Relaxed point defects in Gd2TiO5 (Pnma)

Each is one defect in a periodic cell, named by the atoms that it adds and removes. Nearby atoms may have rearranged, and its site needn't be the most stable one. Unless it was free, the lattice is the bulk crystal's, which may come from another functional.

One interstitial H atom (Gd16HO40Ti8, net moment 1 μB), relaxed in r2SCAN with the lattice free:
65
Lattice="0 -7.5052 0 -10.4861 0 -0.0163 10.4683 11.2577 -11.3489" pbc="T T T"
O 2.31 4.696 -10.888
O 2.31 8.437 -10.888
H 0.514 6.566 -10.719
Gd 3.807 6.566 -10.705
Gd 3.793 10.319 -10.722
O 5.132 4.686 -10.159
O 5.132 8.446 -10.159
Ti 8.634 2.814 -9.986
O 7.943 4.616 -10.025
Ti 8.531 6.566 -10.039
O 7.943 8.516 -10.025
O 0.061 6.566 -9.865
O -0.106 2.814 -9.546
Gd 1.212 4.643 -8.788
Gd 1.212 8.489 -8.788
O 2.56 2.814 -8.721
O 2.515 6.566 -8.709
O -2.699 2.814 -8.264
O -2.68 6.566 -8.292
Gd 6.439 0.946 -8.203
Gd 6.439 4.681 -8.203
O 5.149 2.814 -7.395
O 5.129 6.566 -7.442
O 2.808 0.946 -6.995
Ti 3.425 2.814 -7.009
O 2.808 4.681 -6.995
Ti 3.406 6.566 -7.039
O -0.064 0.911 -6.871
O -0.064 4.716 -6.871
Gd -1.456 -0.939 -6.284
Gd -1.445 2.814 -6.326
O -2.892 0.936 -6.133
O -2.892 4.692 -6.133
O 2.896 -0.939 -5.207
O 2.901 2.814 -5.194
Gd 1.437 0.934 -5.032
Gd 1.437 4.694 -5.032
O 0.074 -0.939 -4.478
O 0.07 2.814 -4.499
Ti -3.401 -2.817 -4.309
O -2.806 -0.939 -4.333
Ti -3.401 0.939 -4.309
O -2.797 2.814 -4.345
O -5.129 -2.818 -3.909
O -5.129 0.94 -3.909
Gd -6.425 -0.939 -3.162
O 2.714 -2.816 -3.051
O 2.714 0.938 -3.051
Gd -6.425 2.814 -3.142
O -2.519 -2.815 -2.629
O -2.519 0.937 -2.629
Gd -1.195 -4.691 -2.548
Gd -1.184 -0.939 -2.514
O 0.114 -2.833 -1.732
O 0.114 0.955 -1.732
Ti -8.641 -2.809 -1.376
Ti -8.641 0.932 -1.376
O -8.063 -4.691 -1.329
O -8.037 -0.939 -1.343
O -5.201 -4.691 -1.182
O -5.186 -0.939 -1.194
Gd -3.815 -6.588 -0.642
Gd -3.815 -2.795 -0.642
O -2.407 -4.691 -0.507
O -2.328 -0.939 -0.497

One interstitial Li atom (Gd24LiO60Ti12, net moment 0.2 μB), relaxed in r2SCAN with the lattice free:
97
Lattice="10.4758 0 -0.0036 0 11.2259 0 10.4719 11.2259 11.3879" pbc="T T T"
Li 1.105 10.292 0.222
O 2.233 0.836 0.46
O 2.339 4.679 0.476
O 2.233 8.522 0.46
Gd 3.777 2.813 0.635
Gd 3.777 6.545 0.635
Gd 3.884 10.292 0.659
O 5.141 4.679 1.178
O 5.148 8.418 1.179
O 5.148 12.166 1.179
O 8.003 4.679 1.329
O 8 8.423 1.324
Ti 8.603 10.292 1.343
O 8 12.161 1.324
Ti 8.618 2.81 1.364
Ti 8.618 6.548 1.364
O 10.383 10.292 1.625
O 10.347 2.811 1.772
O 10.347 6.547 1.772
Gd 11.646 4.679 2.52
O 2.522 2.802 2.613
O 2.522 6.556 2.613
Gd 11.648 8.386 2.579
O 2.485 10.292 2.626
Gd 11.648 12.198 2.579
Gd 6.408 4.679 3.149
O 7.751 6.55 3.066
O 7.773 10.292 3.064
O 7.751 14.034 3.066
Gd 6.419 8.418 3.156
Gd 6.419 12.166 3.156
O 5.119 6.55 3.926
O 5.099 10.292 3.876
O 5.119 14.034 3.926
O 13.255 4.679 4.335
Ti 13.867 6.542 4.317
O 13.249 8.416 4.349
Ti 13.851 10.292 4.303
O 13.249 12.168 4.349
Ti 13.867 14.042 4.317
O 10.4 4.679 4.499
O 10.387 8.428 4.497
O 10.387 12.156 4.497
Gd 9.024 6.544 5.048
Gd 9.024 14.04 5.048
Gd 9.014 10.292 5.062
O 7.564 8.421 5.219
O 7.564 12.163 5.219
O 7.572 15.905 5.217
O 13.361 6.544 6.145
O 13.359 10.292 6.14
O 13.361 14.04 6.145
Gd 11.902 8.419 6.318
Gd 11.902 12.165 6.318
Gd 11.902 15.905 6.328
O 10.529 10.292 6.873
O 10.531 14.028 6.877
O 10.531 17.782 6.877
O 7.671 10.292 7.023
O 7.676 14.036 7.022
O 7.676 17.774 7.022
Ti 7.065 8.415 7.054
Ti 7.065 12.169 7.054
Ti 7.069 15.905 7.052
O 15.815 8.422 7.443
O 15.815 12.162 7.443
O 15.815 15.905 7.431
Gd 14.513 10.292 8.21
Gd 14.531 14.045 8.209
Gd 14.531 17.765 8.209
O 13.192 8.414 8.274
O 13.192 12.17 8.274
O 13.183 15.905 8.303
O 18.406 12.166 8.75
O 18.406 19.644 8.75
Gd 9.262 10.292 8.811
Gd 9.276 14.041 8.844
O 18.401 15.905 8.752
Gd 9.276 17.769 8.844
O 10.571 12.149 9.615
O 10.568 15.905 9.601
O 10.571 19.661 9.615
O 12.839 10.292 10.031
Ti 12.312 12.212 9.954
Ti 12.3 15.905 10.008
Ti 12.312 19.598 9.954
O 12.924 14.031 10.058
O 12.924 17.779 10.058
O 15.747 10.292 10.193
O 15.761 14.034 10.19
O 15.761 17.776 10.19
Gd 17.143 12.18 10.728
Gd 17.135 15.905 10.741
Gd 17.143 19.63 10.728
O 18.59 14.035 10.907
O 18.59 17.775 10.907
O 18.582 21.518 10.9

One interstitial Zn atom (Gd24O60Ti12Zn, net moment 2 μB), relaxed in r2SCAN with the lattice free:
97
Lattice="10.5012 0 0.0044 0 11.2429 0 10.5061 11.2429 11.3762" pbc="T T T"
O 2.325 0.929 0.449
O 2.325 4.699 0.449
Zn 10.016 8.435 0.359
O 2.432 8.435 0.451
Gd 3.781 2.814 0.65
Gd 3.845 6.544 0.651
Gd 3.845 10.327 0.651
O 5.115 4.67 1.193
O 5.238 8.435 1.202
O 5.115 12.201 1.193
O 7.843 4.595 1.329
O 8.204 8.435 1.269
O 7.843 12.275 1.329
Ti 8.604 2.814 1.369
Ti 8.61 6.369 1.391
Ti 8.61 10.501 1.391
O 10.48 6.838 1.532
O 10.481 10.033 1.532
O 10.351 2.814 1.798
Gd 11.636 4.719 2.481
Gd 11.636 12.151 2.481
O 2.457 2.814 2.613
O 2.568 6.552 2.635
O 2.568 10.319 2.635
Gd 11.776 8.435 2.655
O 7.823 6.519 3.109
Gd 6.532 8.435 3.118
O 7.823 10.352 3.109
O 7.778 14.057 3.116
Gd 6.394 4.669 3.178
Gd 6.394 12.201 3.178
O 5.161 6.571 3.922
O 5.161 10.299 3.922
O 5.09 14.057 3.906
O 13.292 4.687 4.345
Ti 13.938 6.547 4.328
Ti 13.938 10.324 4.328
O 13.292 12.183 4.345
Ti 13.859 14.057 4.3
O 13.359 8.435 4.391
O 10.436 4.727 4.486
O 10.461 8.435 4.539
O 10.436 12.143 4.486
Gd 9.071 14.057 5.028
Gd 9.065 6.561 5.08
Gd 9.065 10.309 5.08
O 7.618 8.435 5.243
O 7.603 12.185 5.237
O 7.603 15.928 5.237
O 13.386 14.057 6.143
O 13.423 6.549 6.16
O 13.423 10.321 6.16
Gd 11.971 8.435 6.324
Gd 11.946 12.178 6.318
Gd 11.946 15.935 6.318
O 10.59 10.293 6.906
O 10.576 14.057 6.855
O 10.59 17.821 6.906
O 7.704 10.315 7.04
O 7.712 14.057 7.018
O 7.704 17.799 7.04
Ti 7.116 8.435 7.074
Ti 7.098 12.198 7.051
Ti 7.098 15.916 7.051
O 15.888 8.435 7.472
O 15.872 12.191 7.46
O 15.872 15.923 7.46
Gd 14.591 10.313 8.221
Gd 14.559 14.057 8.208
Gd 14.591 17.801 8.221
O 13.217 8.435 8.317
O 13.233 12.177 8.306
O 13.233 15.937 8.306
O 18.478 12.199 8.741
O 18.478 15.914 8.741
Gd 9.294 10.354 8.83
Gd 9.334 14.057 8.839
Gd 9.294 17.759 8.83
O 18.521 19.678 8.761
O 10.635 12.182 9.586
O 10.635 15.931 9.586
O 10.596 19.678 9.881
O 12.989 10.302 10.034
Ti 12.358 12.183 9.994
O 12.946 14.057 10.028
Ti 12.358 15.93 9.994
O 12.989 17.811 10.034
Ti 12.43 19.678 10.038
O 15.837 10.305 10.193
O 15.797 14.057 10.176
O 15.837 17.808 10.193
Gd 17.158 12.202 10.708
Gd 17.158 15.912 10.708
Gd 17.238 19.678 10.783
O 18.68 14.057 10.883
O 18.688 17.741 10.881
O 18.688 21.615 10.881

One interstitial F atom (FGd24O60Ti12, net moment 1 μB), relaxed in r2SCAN with the lattice free:
97
Lattice="10.4701 -0.0063 -0.0192 -0.0068 11.2386 0.005 10.4426 11.2373 11.3473" pbc="T T T"
O 2.332 0.934 0.459
O 2.333 4.681 0.456
O 2.333 8.428 0.464
Gd 3.792 2.812 0.628
Gd 3.784 6.547 0.638
Gd 3.782 10.304 0.642
O 5.162 4.682 1.183
O 5.123 8.426 1.21
O 5.149 12.175 1.189
O 8.016 4.679 1.338
O 8.001 8.432 1.347
O 7.998 12.168 1.339
Ti 8.613 2.804 1.359
Ti 8.617 6.555 1.363
Ti 8.609 10.296 1.37
O 10.344 2.797 1.729
O 10.349 6.551 1.727
O 10.338 10.297 1.735
Gd 11.614 4.676 2.5
Gd 11.628 8.42 2.506
Gd 11.617 12.164 2.511
O 2.509 2.812 2.599
O 2.502 6.542 2.623
O 2.496 10.303 2.622
Gd 6.418 4.687 3.146
O 7.758 6.556 3.066
O 7.753 10.303 3.076
O 7.745 14.043 3.064
Gd 6.39 8.424 3.162
Gd 6.399 12.169 3.151
O 5.101 6.547 3.912
O 5.091 10.304 3.92
O 5.106 14.048 3.887
Ti 13.854 14.042 4.248
O 13.27 4.661 4.327
Ti 13.846 6.549 4.284
O 13.242 8.415 4.318
Ti 13.834 10.289 4.291
O 13.258 12.177 4.312
O 10.386 4.662 4.448
O 10.4 8.431 4.453
O 10.388 12.176 4.471
Gd 9.017 14.043 5.041
Gd 9.013 6.576 5.074
Gd 8.981 10.272 5.059
O 7.501 8.432 5.2
O 7.556 12.173 5.224
O 7.562 15.926 5.227
O 13.319 6.562 6.114
O 13.298 10.287 6.116
O 13.351 14.019 6.114
Gd 11.874 8.384 6.298
Gd 11.941 12.244 6.295
Gd 11.883 15.89 6.292
O 10.549 10.605 6.859
O 10.537 14.036 6.864
O 10.55 17.578 6.86
F 9.557 8.576 7.034
O 7.606 10.324 7.033
O 7.675 14.054 7.024
O 7.641 17.798 7.026
Ti 7.055 8.439 7.06
Ti 7.044 12.187 7.056
Ti 7.056 15.924 7.057
O 15.781 8.423 7.386
O 15.784 12.185 7.425
O 15.794 15.914 7.429
Gd 14.496 10.292 8.184
Gd 14.512 14.049 8.223
Gd 14.493 17.795 8.193
O 13.122 8.426 8.269
O 13.154 12.178 8.277
O 13.16 15.913 8.28
O 18.381 12.172 8.733
O 18.395 15.928 8.726
Gd 9.271 14.052 8.834
Gd 9.249 17.848 8.794
O 18.24 19.66 8.813
Gd 9.202 10.265 8.854
O 10.543 12.16 9.62
O 10.547 15.933 9.608
O 10.531 19.68 9.668
O 12.889 10.299 9.999
Ti 12.273 12.169 9.98
O 12.88 14.043 10.006
Ti 12.274 15.926 9.973
O 12.879 17.797 10.003
Ti 12.268 19.669 9.994
O 15.726 10.304 10.16
O 15.741 14.047 10.16
O 15.721 17.785 10.164
Gd 17.1 12.171 10.706
Gd 17.115 15.928 10.705
Gd 17.072 19.657 10.742
O 18.559 14.045 10.879
O 18.558 17.79 10.891
O 18.553 21.541 10.884

One interstitial N atom (Gd24NO60Ti12, net moment 1 μB), relaxed in r2SCAN with the lattice free:
97
Lattice="10.4872 0.0115 0.0307 0.0124 11.229 0.0063 10.5328 11.2469 11.4242" pbc="T T T"
O 2.309 0.959 0.438
O 2.315 4.685 0.431
O 2.33 8.438 0.433
Gd 3.811 2.819 0.628
Gd 3.728 6.495 0.569
Gd 3.754 10.375 0.597
O 5.145 4.606 1.191
O 5.165 12.188 1.206
N 5.147 8.56 1.302
Ti 8.628 2.856 1.406
O 8.007 4.733 1.369
Ti 8.655 6.607 1.421
O 8.095 8.477 1.38
Ti 8.665 10.332 1.411
O 8.03 12.206 1.375
O 5.7 7.337 1.48
O 10.354 2.854 1.816
O 10.392 6.583 1.783
O 10.396 10.34 1.801
O 2.535 2.834 2.617
Gd 11.684 4.718 2.571
O 2.589 6.573 2.61
Gd 11.706 8.456 2.565
O 2.57 10.321 2.617
Gd 11.687 12.206 2.574
O 7.826 10.343 3.123
O 7.772 14.086 3.104
Gd 6.421 4.748 3.169
O 7.873 6.576 3.152
Gd 6.438 12.198 3.186
Gd 6.526 8.458 3.33
O 5.174 10.345 4.038
O 5.152 14.075 3.951
O 5.177 6.571 4.12
O 13.292 4.718 4.381
Ti 13.917 6.589 4.377
O 13.315 8.461 4.382
Ti 13.92 10.337 4.365
O 13.301 12.204 4.382
Ti 13.911 14.079 4.353
O 10.452 4.711 4.535
O 10.471 8.461 4.536
O 10.456 12.208 4.536
Gd 9.109 6.572 5.104
Gd 9.112 10.347 5.093
Gd 9.076 14.077 5.078
O 7.681 8.465 5.295
O 7.629 12.202 5.262
O 7.634 15.946 5.269
O 13.39 6.588 6.19
O 13.414 10.333 6.19
O 13.422 14.072 6.185
Gd 11.96 8.464 6.362
Gd 11.963 12.212 6.363
Gd 11.963 15.935 6.368
O 10.598 10.34 6.918
O 10.582 14.073 6.909
O 10.61 17.812 6.934
Ti 7.144 8.457 7.107
O 7.75 10.33 7.074
Ti 7.131 12.197 7.089
O 7.73 14.071 7.064
Ti 7.131 15.944 7.09
O 7.751 17.819 7.081
O 15.9 8.47 7.496
O 15.887 12.199 7.489
O 15.886 15.949 7.485
Gd 14.599 17.817 8.246
O 13.252 8.467 8.341
Gd 14.595 10.335 8.258
O 13.247 12.207 8.337
Gd 14.609 14.072 8.255
O 13.253 15.934 8.337
O 18.473 12.213 8.826
O 18.476 15.957 8.826
O 18.504 19.702 8.842
Gd 9.355 10.346 8.88
Gd 9.323 14.074 8.873
Gd 9.365 17.8 8.889
O 10.638 12.215 9.625
O 10.639 15.922 9.62
O 10.652 19.696 9.632
Ti 12.363 12.216 10.019
Ti 12.364 15.924 10.013
O 12.944 17.803 10.036
Ti 12.376 19.69 10.03
O 12.965 10.343 10.054
O 12.985 14.069 10.059
O 15.84 10.328 10.243
O 15.846 14.069 10.222
O 15.831 17.827 10.195
Gd 17.213 12.211 10.815
Gd 17.203 15.964 10.821
Gd 17.281 19.681 10.756
O 18.667 14.095 10.996
O 18.695 17.835 10.988
O 18.692 21.573 10.991

One interstitial S atom (Gd24O60STi12), relaxed in r2SCAN with the lattice free:
97
Lattice="-10.5941 0 -0.0476 0.0515 0.0001 11.1869 10.6456 11.3078 11.2344" pbc="T T T"
O -5.385 0.959 1.139
O -2.479 0.973 1.319
Gd -9.36 0.956 2.512
O -2.73 2.824 3.014
Gd -4.117 0.969 3.079
O -5.404 2.824 3.834
Ti -7.147 2.824 4.231
O -7.782 0.961 4.273
O -0.052 0.999 4.463
Gd -1.412 2.824 4.952
O -2.857 0.898 5.069
O -2.857 4.75 5.069
O -7.675 2.824 6.046
Gd -9.164 0.948 6.193
Gd 1.43 4.7 6.24
O -0.027 6.506 6.709
O 0.092 2.824 6.798
Ti -3.378 0.922 6.899
O -2.788 2.824 6.871
Ti -3.378 4.726 6.899
O -2.811 6.597 6.878
O -5.115 0.945 7.277
O -5.115 4.703 7.277
Gd -6.461 2.824 8.028
Gd 4.144 6.574 8.047
O -7.794 0.933 8.133
O 2.8 4.715 8.18
O -2.506 0.93 8.599
O -2.506 4.718 8.599
O -2.514 8.478 8.591
Gd -1.172 2.824 8.703
Gd -1.182 6.602 8.711
O 0.423 8.478 8.688
O 0.16 0.924 9.467
O 0.16 4.724 9.467
Ti -8.696 0.932 9.804
Ti 1.946 8.478 9.819
O 2.486 2.824 9.889
Ti 1.898 4.716 9.851
O 2.467 6.598 9.877
O -5.212 2.824 9.973
O 5.304 6.576 10.015
Gd -3.856 0.95 10.538
Gd -3.856 4.698 10.538
Gd 6.587 8.478 10.452
O -2.374 2.824 10.727
O -2.604 6.644 10.829
S -0.43 8.478 10.785
O 7.99 10.312 10.877
O -8.152 0.912 11.625
O 2.558 8.478 11.649
O 2.442 4.736 11.672
Gd -6.713 2.824 11.778
Gd 3.871 6.589 11.864
Gd 3.871 10.367 11.864
O -5.333 4.689 12.326
O -1.275 8.478 12.297
O 5.36 8.478 12.424
Ti -1.79 2.824 12.54
O -2.427 4.675 12.506
Ti -1.844 6.485 12.558
Ti 8.75 10.472 12.606
O -0.062 2.824 12.944
O -0.169 6.352 13.235
O -0.169 10.604 13.235
Gd 0.967 8.478 13.451
Gd 1.285 4.693 13.747
O 2.644 2.824 13.778
O 2.515 6.717 13.872
O 2.515 10.239 13.872
O -2.87 6.818 14.003
O 7.724 10.138 14.05
Gd -4.065 4.679 14.266
Gd 6.093 8.478 14.622
O 5.24 6.326 15.155
O 5.24 10.63 15.155
O 3.826 8.478 15.419
O 2.863 4.687 15.507
Ti 3.499 6.608 15.474
Ti 3.499 10.348 15.474
O 0.119 8.478 15.619
O -0.001 4.649 15.65
Gd -1.337 6.589 16.04
Gd 9.257 10.367 16.088
O 7.774 8.478 16.315
O 2.834 6.693 17.229
O 2.834 10.263 17.229
Gd 1.324 8.478 17.698
O 0.024 10.45 17.896
Ti 7.277 8.478 18.14
O 7.835 10.359 18.113
O 5.552 8.478 18.555
Gd 4.195 10.383 19.234
O 3.013 8.478 19.418
Gd 9.464 10.354 19.945
O 2.518 10.358 21.064
O 5.355 10.38 21.202

One interstitial Na atom (Gd24NaO60Ti12, net moment 0.2 μB), relaxed in r2SCAN with the lattice free:
97
Lattice="10.4872 0 -0.0225 0 11.2239 0 10.4628 11.2239 11.3872" pbc="T T T"
O 2.262 0.894 0.439
O 2.262 8.474 0.439
O 2.342 4.684 0.462
Gd 3.793 2.818 0.627
Gd 3.793 6.551 0.627
Gd 3.817 10.296 0.622
O 5.165 4.684 1.168
O 5.141 8.426 1.171
O 5.141 12.166 1.171
O 8.023 4.684 1.322
O 7.967 8.431 1.346
O 7.967 12.162 1.346
Ti 8.621 2.813 1.37
Ti 8.621 6.555 1.37
Ti 8.545 10.296 1.431
O 10.35 2.802 1.773
O 10.35 6.567 1.773
O 10.285 10.296 1.871
Gd 11.656 4.684 2.498
O 2.528 2.815 2.61
O 2.528 6.553 2.61
Gd 11.673 8.399 2.562
O 2.502 10.296 2.615
Gd 11.673 12.193 2.562
O 7.746 6.551 3.068
O 7.678 10.296 3.102
O 7.746 14.041 3.068
Gd 6.415 4.684 3.15
Gd 6.376 8.405 3.166
Gd 6.376 12.187 3.166
O 5.112 6.538 3.939
O 5.092 10.296 3.928
O 5.112 14.054 3.939
O 13.247 4.684 4.322
Ti 13.869 6.539 4.301
O 13.26 8.417 4.331
Ti 13.856 10.296 4.294
O 13.26 12.175 4.331
Ti 13.869 14.053 4.301
O 10.411 4.684 4.488
O 10.408 8.417 4.492
O 10.408 12.175 4.492
Gd 9.038 6.549 5.041
Gd 9.03 10.296 5.02
Gd 9.038 14.044 5.041
O 7.58 8.412 5.209
O 7.58 12.18 5.209
O 7.584 15.908 5.22
O 13.366 6.545 6.129
O 13.359 10.296 6.129
O 13.366 14.047 6.129
Gd 11.914 8.42 6.306
Gd 11.914 12.172 6.306
Gd 11.907 15.908 6.323
O 10.524 10.296 6.84
O 10.54 14.028 6.887
O 10.54 17.788 6.887
Ti 7.07 8.408 7.036
O 7.664 10.296 6.991
Ti 7.07 12.184 7.036
O 7.696 14.042 7.029
O 7.696 17.774 7.029
Ti 7.09 15.908 7.056
O 15.831 8.415 7.395
O 15.831 12.177 7.395
O 15.845 15.908 7.417
O 13.228 8.414 8.249
Gd 14.554 10.296 8.183
O 13.228 12.178 8.249
Gd 14.559 14.053 8.185
Gd 14.559 17.763 8.185
O 13.206 15.908 8.281
Gd 9.219 10.296 8.727
O 18.415 12.165 8.729
O 18.436 15.908 8.746
O 18.415 19.651 8.729
Gd 9.287 14.037 8.853
Gd 9.287 17.779 8.853
O 10.614 12.093 9.619
O 10.587 15.908 9.589
O 10.614 19.723 9.619
Ti 12.369 12.217 9.936
Ti 12.369 19.599 9.936
O 12.951 10.296 9.999
O 12.953 14.042 10.025
Ti 12.321 15.908 9.989
O 12.953 17.774 10.025
O 15.812 10.296 10.176
O 15.788 14.029 10.178
O 15.788 17.787 10.178
Gd 17.156 12.172 10.728
Gd 17.154 15.908 10.73
Gd 17.156 19.644 10.728
O 18.615 14.024 10.904
O 18.615 17.792 10.904
O 18.727 21.52 10.922
Na 10.906 21.52 11.232

One interstitial C atom (CGd24O60Ti12), relaxed in r2SCAN with the lattice free:
97
Lattice="10.4926 0.0155 -0.0383 0.0166 11.2344 -0.0085 10.4676 11.2412 11.35" pbc="T T T"
O 2.379 0.927 0.443
O 2.364 4.674 0.435
O 2.375 8.418 0.435
Gd 3.82 2.812 0.617
Gd 3.821 6.533 0.613
Gd 3.825 10.287 0.611
O 5.208 4.674 1.157
O 5.185 8.406 1.17
O 5.189 12.169 1.176
Ti 8.657 2.802 1.34
O 8.062 4.676 1.314
Ti 8.659 6.552 1.337
O 8.036 8.419 1.326
O 8.048 12.16 1.326
Ti 8.637 10.293 1.369
O 10.39 2.809 1.698
O 10.391 6.562 1.697
O 10.368 10.295 1.724
Gd 11.664 4.69 2.468
Gd 11.682 8.426 2.471
Gd 11.693 12.18 2.455
O 2.532 2.812 2.584
O 2.537 6.54 2.585
O 2.53 10.284 2.593
O 7.805 6.546 3.046
O 7.819 14.034 3.039
Gd 6.472 4.674 3.122
Gd 6.427 8.397 3.132
O 7.771 10.288 3.056
Gd 6.433 12.184 3.134
O 5.15 6.527 3.869
O 5.146 10.282 3.873
O 5.167 14.067 3.851
Ti 13.919 6.545 4.229
Ti 13.915 10.303 4.235
O 13.363 12.201 4.24
Ti 13.937 14.082 4.208
O 13.288 4.694 4.264
O 13.324 8.418 4.264
O 10.43 4.689 4.438
O 10.434 8.415 4.44
O 10.47 12.177 4.407
Gd 9.064 6.549 5.037
Gd 9.001 10.299 4.957
Gd 9.091 14.024 5.036
O 7.59 8.415 5.207
O 7.59 12.153 5.203
O 7.625 15.896 5.213
O 13.453 6.543 6.073
O 13.428 10.314 6.061
O 13.468 14.079 6.058
Gd 12.008 8.356 6.228
Gd 12.067 12.29 6.19
Gd 11.953 15.934 6.259
O 10.628 14.143 6.825
O 10.614 17.781 6.837
C 10.616 10.244 6.949
O 7.652 10.263 7.032
O 7.76 14.008 7.013
Ti 7.137 15.888 7.049
O 7.748 17.77 7.012
Ti 7.091 8.411 7.056
O 10.045 11.394 7.095
Ti 7.105 12.132 7.062
O 15.852 8.414 7.405
O 15.861 12.177 7.39
O 15.904 15.905 7.427
Gd 14.532 10.298 8.168
O 13.176 12.181 8.242
Gd 14.571 14.044 8.18
Gd 14.575 17.781 8.172
O 13.192 8.416 8.256
O 13.227 15.913 8.253
O 18.495 15.903 8.702
O 18.428 19.645 8.734
O 18.375 12.179 8.764
Gd 9.34 13.992 8.806
Gd 9.334 17.779 8.82
Gd 9.192 10.277 9.03
O 10.617 15.897 9.581
O 10.589 19.63 9.693
O 10.577 12.166 9.754
O 12.929 10.296 9.984
Ti 12.325 12.165 9.979
O 12.951 14.039 9.987
Ti 12.346 15.907 9.951
O 12.952 17.784 9.981
Ti 12.336 19.652 9.963
O 15.767 10.295 10.143
O 15.792 14.049 10.143
O 15.799 17.779 10.138
Gd 17.124 12.192 10.712
Gd 17.185 15.911 10.677
Gd 17.132 19.635 10.698
O 18.623 14.039 10.868
O 18.625 17.787 10.862
O 18.558 21.526 10.907
